Relaxed structures: AgMo on amorphous SiO2

The learned potential PET-MAD made the oxide and the electrode by melting and quenching. DFT then relaxed the atoms toward forces of 0.1 eV/Å.

A periodic stack of oxide and electrode (Ag37Mo37O68Si34), relaxed in r2SCAN:
176
Lattice="10.5 0 0 0 10.5 0 0 0 25.1751" pbc="T T T"
Si 6.833 5.412 0.286
O 9.228 3.24 0.409
Si 4.089 6.539 0.408
O 3.26 5.166 0.738
O 5.654 10.303 0.7
Si 4.346 0.788 0.83
O 5.609 6.275 0.833
O 8.222 10.453 0.813
Si 0.585 7.693 0.86
O 9.461 7.792 0.91
O 0.916 6.114 0.989
O 1.187 3.42 1.192
O 3.05 10.382 1.168
O 3.599 7.786 1.28
O 8.002 5.513 1.411
Si 1.846 4.896 1.477
Si 10.195 2.91 1.66
O 4.459 1.903 2.016
Si 8.648 6.876 1.968
O 1.31 8.593 2.027
Si 2.887 9.022 2.004
O 10.047 1.328 2.113
Si 8.56 0.605 2.254
O 7.628 1.889 2.563
O 7.449 7.719 2.641
O 9.744 3.86 2.893
O 1.968 4.924 3.097
O 9.796 6.616 3.071
O 5.949 3.748 3.335
O 3.647 9.344 3.426
Si 4.758 2.578 3.47
O 8.245 10.046 3.479
Si 7.056 2.63 3.88
O 3.736 6.835 3.88
Si 7.565 8.624 3.967
O 3.382 3.008 4.216
O 5.798 1.674 4.42
Si 4.382 8.273 4.418
Si 9.733 3.882 4.506
Si 2.182 4.076 4.458
O 5.997 8.594 4.544
Si 9.925 6.853 4.651
O 8.319 3.068 4.847
O 0.76 3.342 4.884
O 0.989 7.254 4.973
O 8.698 7.927 4.985
Si 2.582 6.806 5.104
O 9.604 5.346 5.226
O 2.546 5.232 5.565
O 3.444 8.071 5.818
Ag 2.286 10.206 7.546
Ag 1.099 2.323 7.569
Ag 7.424 8.774 7.59
Ag 8.763 2.486 7.731
Ag 7.064 4.908 7.671
Ag 9.988 10.266 7.847
Ag 10.489 5.043 8.001
Ag 4.12 4.276 8.161
Ag 5.147 6.96 8.194
Ag 5.257 10.417 8.157
Ag 0.781 7.816 8.754
Ag 8.609 6.839 9.062
Ag 3.414 1.685 9.215
Ag 6.189 2.623 9.174
Ag 7.715 0.414 9.389
Ag 3.478 8.778 9.529
Mo 2.519 5.873 9.939
Mo 1.365 3.784 10
Ag 8.63 4.097 10.022
Mo 10.333 1.749 10.065
Mo 6.084 5.267 10.32
Mo 6.402 8.473 10.283
Mo 1.319 10.415 10.28
Mo 9.621 9.209 10.625
Mo 4.198 3.708 11.081
Ag 5.339 0.861 11.288
Mo 10.432 6.002 11.295
Mo 4.474 6.94 11.274
Mo 7.584 6.765 11.674
Mo 1.59 7.925 11.65
Mo 8.584 1.556 11.825
Mo 2.257 2.039 11.885
Mo 7.618 9.631 12.161
Mo 10.296 3.659 12.295
Mo 6.995 3.748 12.359
Mo 2.449 4.948 12.378
Mo 3.145 9.821 12.544
Mo 0.098 0.278 12.756
Mo 9.686 7.989 12.926
Mo 5.513 8.542 13.166
Mo 5.52 5.504 13.275
Mo 4.31 3.111 13.528
Mo 3.309 7.217 13.643
Mo 8.763 5.355 13.825
Ag 6.154 0.964 13.915
Mo 0.761 6.124 14.028
Mo 2.67 1.064 14.238
Ag 8.756 2.398 14.374
Mo 1.278 3.491 14.354
Mo 7.399 7.495 14.416
Mo 1.349 9.095 14.38
Mo 8.856 9.72 14.58
Mo 3.279 4.754 15.231
Ag 6.506 3.713 15.332
Mo 4.363 9.385 15.268
Mo 5.144 6.801 15.605
Ag 0.236 1.077 15.733
Mo 10.044 7.866 15.787
Mo 2.675 7.507 16.031
Ag 4.506 1.933 16.249
Ag 7.309 0.992 16.488
Ag 0.285 5.238 16.652
Ag 7.799 5.717 16.664
Ag 9.091 3.128 16.976
Ag 7.054 8.58 17.047
Ag 2.396 10.415 17.041
Ag 1.974 2.899 17.097
Ag 5.129 4.593 17.528
Ag 9.496 9.961 17.607
Ag 5.124 10.344 17.943
Ag 2.628 5.574 18.069
Ag 4.521 7.668 18.23
Ag 1.21 8.193 18.259
Ag 9.178 7.242 18.452
O 7.737 0.39 19.239
O 9.655 2.101 19.676
Si 7.115 9.208 19.738
O 2.034 2.275 19.821
O 6.662 7.489 19.841
O 4.666 2.888 20.083
Si 8.171 1.593 20.218
O 7.259 2.941 20.204
O 1.761 5.969 20.423
Si 0.522 2.317 20.49
O 5.853 5.158 20.746
Si 3.318 2.46 20.854
Si 5.934 3.55 20.885
O 8.328 9.018 21.018
O 6.129 9.897 21.007
Si 6.64 6.539 21.143
O 0.39 3.785 21.217
O 0.604 1.074 21.499
Si 1.647 4.743 21.566
O 3.449 7.66 21.576
O 8.102 6.015 21.674
Si 1.964 7.077 21.657
O 8.114 1.021 21.761
O 3.614 1.2 21.816
O 2.904 3.755 21.76
O 0.963 8.307 21.929
Si 7.459 10.017 21.985
O 5.895 7.383 22.331
O 5.744 3.136 22.458
O 1.69 5.863 22.759
Si 4.466 7.949 22.812
Si 0.522 0.859 23.08
O 8.155 3.312 23.187
Si 8.727 6.126 23.167
O 4.262 9.517 23.235
Si 3.517 0.466 23.257
O 9.372 7.573 23.307
Si 0.102 8.565 23.295
O 10.056 10.094 23.375
O 1.948 0.35 23.61
O 9.848 5.011 23.632
O 7.209 9.709 23.582
O 0.103 2.296 23.691
Si 6.685 2.99 23.761
Si 9.524 3.46 24.007
O 4.008 6.998 24.043
O 7.468 6.09 24.159
O 6.789 1.558 24.424
O 4.105 1.366 24.496
O 1.042 8.258 24.589
Si 6.98 0.069 24.947
O 6.294 3.964 25

A periodic stack of oxide and electrode (Ag37Mo37O68Si34), relaxed in r2SCAN:
176
Lattice="10.5 0 0 0 10.5 0 0 0 26.9331" pbc="T T T"
O 6.265 7.131 0.153
O 4.626 5.019 0.418
Si 2.883 8.146 0.5
Si 4.475 3.456 0.808
O 8.643 3.662 0.844
O 5.99 2.896 0.926
Si 10.063 4.462 0.978
Si 5.229 6.353 1.112
O 0.862 3.524 1.228
O 6.665 9.535 1.271
O 3.998 7.365 1.376
O 2.189 9.233 1.46
Si 7.443 2.904 1.65
O 7.88 1.369 1.814
O 1.736 1.262 2.071
O 3.478 3.334 2.09
Si 1.921 2.853 2.252
O 9.881 5.425 2.265
O 6.047 5.932 2.448
Si 7.47 10.41 2.361
O 8.836 9.633 2.688
Si 2.001 10.283 2.656
O 7.175 3.609 3.094
Si 6.713 5.061 3.641
O 0.797 9.754 3.579
O 3.28 10.402 3.645
O 6.551 0.083 3.671
O 1.562 3.314 3.753
Si 9.643 5.972 3.76
O 9.944 7.534 3.752
Si 9.85 9.117 3.821
O 8.08 5.75 4.215
O 4.24 7.206 4.398
O 9.944 1.579 4.841
O 5.554 4.918 4.792
O 0.217 5.319 4.781
Si 1.434 4.292 5.025
Si 6.212 0.042 5.247
Si 3.337 0.15 5.25
O 2.871 5.011 5.293
Si 4.271 5.801 5.26
O 9.313 9.546 5.295
O 4.805 0.827 5.519
O 5.94 8.967 5.644
O 2.054 0.989 5.737
Si 4.546 8.132 5.738
Si 9.088 0.558 5.848
O 7.485 0.726 6.021
Si 0.649 1.755 5.993
O 3.338 9.183 5.973
O 1.026 3.306 6.258
O 4.541 6.721 6.66
Ag 7.842 5.826 7.046
O 10.155 0.947 7.077
Ag 6.246 3.496 7.814
Ag 0.165 8.787 7.912
Ag 9.027 3.683 8.48
Ag 3.18 3.933 8.653
Ag 4.972 9.156 8.727
Ag 4.584 1.498 8.786
Mo 4.872 6.319 9.011
Ag 9.763 6.39 9.007
Ag 7.66 8.313 8.957
Ag 1.981 6.966 9.127
Ag 2.31 10.279 9.257
Mo 7.02 5.524 9.616
Ag 7.33 1.147 9.677
Ag 0.014 1.574 9.862
Ag 0.669 4.433 10.399
Mo 5.528 3.718 10.527
Mo 10.134 8.853 10.58
Ag 2.727 2.367 10.964
Mo 3.519 5.411 11.039
Ag 8.463 3.374 11.13
Mo 4.752 10.427 11.084
Mo 5.667 7.565 11.161
Mo 3.163 8.42 11.279
Mo 8.315 6.773 11.54
Mo 7.515 9.432 11.626
Mo 0.926 7.01 11.861
Mo 1.158 10.237 11.901
Mo 9.107 0.697 12.201
Mo 6.206 1.42 12.362
Mo 6.526 5.074 12.432
Mo 0.399 2.543 12.65
Mo 1.871 4.739 13.008
Mo 3.281 0.58 13.115
Mo 4.277 6.528 13.114
Ag 4.349 3.437 13.182
Mo 9.686 5.235 13.239
Mo 9.666 8.477 13.312
Mo 5.254 9.243 13.492
Mo 7.557 2.985 13.789
Mo 7.077 7.447 13.903
Mo 2.321 8.403 13.889
Mo 7.779 10.395 14.318
Mo 2.113 2.368 14.476
Mo 0.508 10.394 14.511
Mo 5.164 1.22 14.813
Mo 9.659 2.061 14.847
Mo 0.419 6.865 14.806
Ag 5.715 4.887 15.205
Mo 0.544 4.229 15.269
Ag 3.043 5.457 15.392
Mo 4.766 7.817 15.472
Ag 8.35 5.096 15.672
Mo 3.231 9.903 15.693
Ag 8.899 8.374 16.041
Mo 7 2.251 16.201
Mo 6.308 9.691 16.204
Ag 3.873 3.04 16.581
Mo 8.749 0.615 16.707
Ag 1.313 1.57 17.082
Ag 6.887 6.915 17.126
Ag 0.674 9.392 17.168
Ag 2.297 7.297 17.251
Ag 10.136 6.228 17.509
Ag 9.546 3.281 17.573
Ag 4.454 5.631 17.845
Ag 4.602 0.784 17.879
Ag 1.785 4.402 17.851
Ag 7.068 4.368 18.26
Ag 4.571 8.551 18.257
Ag 7.451 9.246 18.697
Ag 7.145 1.558 18.899
Ag 4.728 3.247 19.23
Ag 6.185 6.733 19.729
O 9.918 7.377 19.838
O 0.28 1.995 20.451
O 10.311 4.763 20.679
O 1.034 9.764 20.738
Si 10.493 8.498 20.944
Si 9.812 6.244 21.076
Si 10.176 3.263 21.306
Si 0.934 0.797 21.376
O 9.116 9.153 21.513
O 8.629 2.957 21.588
O 8.346 6.123 21.787
O 2.272 1.535 21.982
O 0.312 7.227 21.987
O 6.069 2.8 22.214
O 3.149 6.864 22.349
O 7.721 0.575 22.418
O 5.963 7.206 22.43
Si 7.563 2.162 22.482
O 10.405 0.603 22.636
O 0.503 3.317 22.714
O 2.917 4.23 22.724
Si 9.051 10.218 22.72
Si 2.042 2.862 22.945
Si 7.274 6.385 22.977
Si 4.506 7.349 23.155
Si 2.88 5.67 23.488
O 6.656 5.046 23.603
Si 6.205 3.524 23.707
O 4.38 8.851 23.71
O 7.561 2.657 24.063
O 7.974 7.164 24.194
O 9.025 9.554 24.17
O 4.246 6.169 24.3
O 2.397 2.396 24.448
O 1.651 5.694 24.547
O 4.93 3.242 24.617
O 4.297 0.655 24.898
Si 8.966 8.167 24.976
Si 3.834 2.168 25.143
O 10.427 7.534 25.137
Si 4.552 9.59 25.134
O 6.055 9.363 25.669
Si 0.839 6.378 25.787
O 3.516 8.966 26.196
O 8.384 8.486 26.451
O 10.389 5.307 26.563
O 3.68 2.522 26.695
O 1.83 7.058 26.87
Si 6.837 8.63 26.877

A periodic stack of oxide and electrode (Ag37Mo37O68Si34), relaxed in r2SCAN:
176
Lattice="10.5 0 0 0 10.5 0 0 0 27.6823" pbc="T T T"
O 5.14 1.425 0.026
O 8.233 8.436 0.699
Si 9.628 7.611 0.794
Si 6.741 8.919 1.043
O 3.083 0.26 1.081
Si 5.742 1.322 1.516
O 0.092 8.672 1.502
O 9.824 6.234 1.671
O 6.571 10.443 1.674
O 6.371 2.764 2.038
O 6.286 7.763 2.052
O 0.951 0.407 2.299
O 4.128 4.398 2.346
O 1.952 6.051 2.285
Si 2.555 0.72 2.573
O 4.45 1.618 2.605
Si 0.015 9.704 2.714
Si 0.412 5.674 2.753
Si 5.021 3.175 2.921
O 0.347 4.067 2.977
Si 3.317 5.634 3.069
O 9.041 10.268 3.19
O 2.15 2.174 3.285
O 4.36 6.825 3.383
Si 5.876 7.373 3.526
O 3.096 10.099 3.655
Si 0.785 2.815 3.925
O 0.605 8.963 4.025
O 9.905 1.996 4.208
O 0.036 6.316 4.197
O 6.861 6.288 4.264
O 6.046 8.715 4.426
Si 8.952 0.718 4.527
O 5.264 3.462 4.473
O 2.795 5.182 4.509
O 7.401 1.1 4.914
Si 3.392 10.069 5.249
O 4.527 0.759 5.383
O 1.322 3.228 5.42
Si 0.492 9.383 5.574
O 9.7 10.378 5.74
Si 2.251 4.482 5.837
Si 10.41 6.43 5.794
Si 6.075 0.961 5.909
Si 7.19 6.141 5.865
Si 5.75 8.72 6.036
O 4.111 8.79 6.007
O 1.905 10.117 5.975
Si 5.234 3.724 6.079
O 8.818 6.04 6.141
O 0.183 7.959 6.32
O 6.344 4.863 6.4
O 1.13 5.534 6.474
O 3.687 4.052 6.564
O 6.512 7.423 6.631
O 5.898 2.366 6.722
O 6.356 10.07 6.713
Ag 7.896 2.846 8.403
Ag 9.174 0.265 8.7
Ag 9.237 5.412 8.746
Ag 0.157 2.763 8.833
Ag 10.479 8.081 8.972
Ag 1.507 0.047 9.144
Ag 1.523 5.253 9.21
Ag 2.816 7.774 9.419
Ag 2.914 2.474 9.502
Ag 4.262 4.96 9.802
Ag 4.275 10.209 9.816
Ag 5.556 7.512 9.997
Ag 5.729 2.154 10.129
Ag 6.998 4.715 10.288
Ag 7.087 9.961 10.454
Ag 8.38 7.251 10.708
Mo 8.654 2.028 10.927
Mo 9.821 4.387 11.237
Mo 9.976 9.702 11.277
Mo 0.643 1.658 11.445
Mo 0.673 6.837 11.456
Mo 1.916 4.02 11.706
Mo 1.95 9.343 11.664
Mo 3.148 6.46 11.929
Mo 3.415 1.231 12.077
Mo 4.564 3.538 12.405
Ag 5.984 6.075 12.41
Mo 4.564 8.807 12.41
Mo 5.979 0.903 12.666
Mo 7.287 3.249 12.817
Ag 7.319 8.524 12.913
Mo 8.712 0.548 13.097
Mo 8.702 5.681 13.181
Mo 10.069 8.262 13.327
Mo 10.03 2.993 13.434
Mo 0.928 0.205 13.68
Mo 0.801 5.434 13.654
Mo 2.152 2.584 14.008
Mo 2.173 7.785 13.967
Mo 3.434 4.991 14.273
Mo 3.478 10.239 14.251
Mo 4.682 7.526 14.507
Mo 4.796 2.182 14.695
Ag 6.13 4.773 14.936
Mo 7.603 2.038 15.018
Ag 6.303 9.918 15.057
Mo 8.932 4.469 15.307
Mo 9.129 9.723 15.342
Ag 7.479 7.214 15.429
Mo 10.145 1.53 15.661
Mo 10.304 6.798 15.687
Mo 1.032 9.228 15.866
Mo 1.031 3.953 16.015
Mo 2.229 6.4 16.223
Mo 2.35 1.165 16.322
Mo 3.459 3.699 16.483
Mo 3.604 8.819 16.475
Mo 4.67 0.659 16.863
Ag 4.939 6.178 17.048
Ag 6.292 3.123 17.253
Ag 7.746 0.512 17.518
Ag 6.256 8.584 17.548
Ag 7.762 5.643 17.73
Ag 9.058 8.222 17.828
Ag 9.079 3.024 17.859
Ag 0.085 0.206 18.149
Ag 0.031 5.466 18.241
Ag 1.333 8.008 18.343
Ag 1.311 2.777 18.549
Ag 2.802 5.309 18.822
Ag 2.915 10.323 18.904
Ag 4.072 2.398 18.992
Ag 5.56 4.739 19.289
Ag 5.712 0.112 19.446
O 7.706 10.097 20.261
Si 0.463 8.877 20.449
O 0.488 0.023 20.82
O 7.049 7.583 20.933
O 9.582 8.356 21.171
Si 8.032 8.91 21.239
O 1.762 8.378 21.346
O 5.427 5.504 21.629
O 2.876 6.014 21.644
O 4.485 8.005 21.663
Si 5.843 7.098 21.863
O 1.235 2.214 21.987
Si 2.938 7.603 22.047
O 3.514 3.561 22.207
Si 0.697 0.703 22.252
Si 4.015 5.086 22.353
O 7.748 9.241 22.842
Si 2.122 3.149 22.957
O 9.939 0.583 23.328
O 1.684 10.384 23.313
O 1.3 4.479 23.416
O 6.303 7.168 23.418
O 2.771 7.687 23.665
O 4.157 5.492 23.925
Si 7.116 8.414 24.062
O 2.487 2.369 24.323
Si 0.455 10.344 24.419
O 10.243 6.088 24.763
Si 3.377 6.66 24.764
Si 0.964 5.025 24.919
O 0.111 8.86 24.938
O 6.038 9.295 24.908
O 8.239 7.821 25.075
Si 9.79 7.526 25.396
O 0.702 0.897 25.643
O 2.196 5.881 25.556
Si 1.621 2.248 25.689
O 0.782 3.657 25.828
O 4.263 7.514 25.805
Si 4.97 8.951 26.073
O 3.856 10.131 26.268
O 2.695 2.018 26.872
O 10.05 7.299 26.972
Si 3.656 0.816 27.362
O 5.792 8.847 27.451
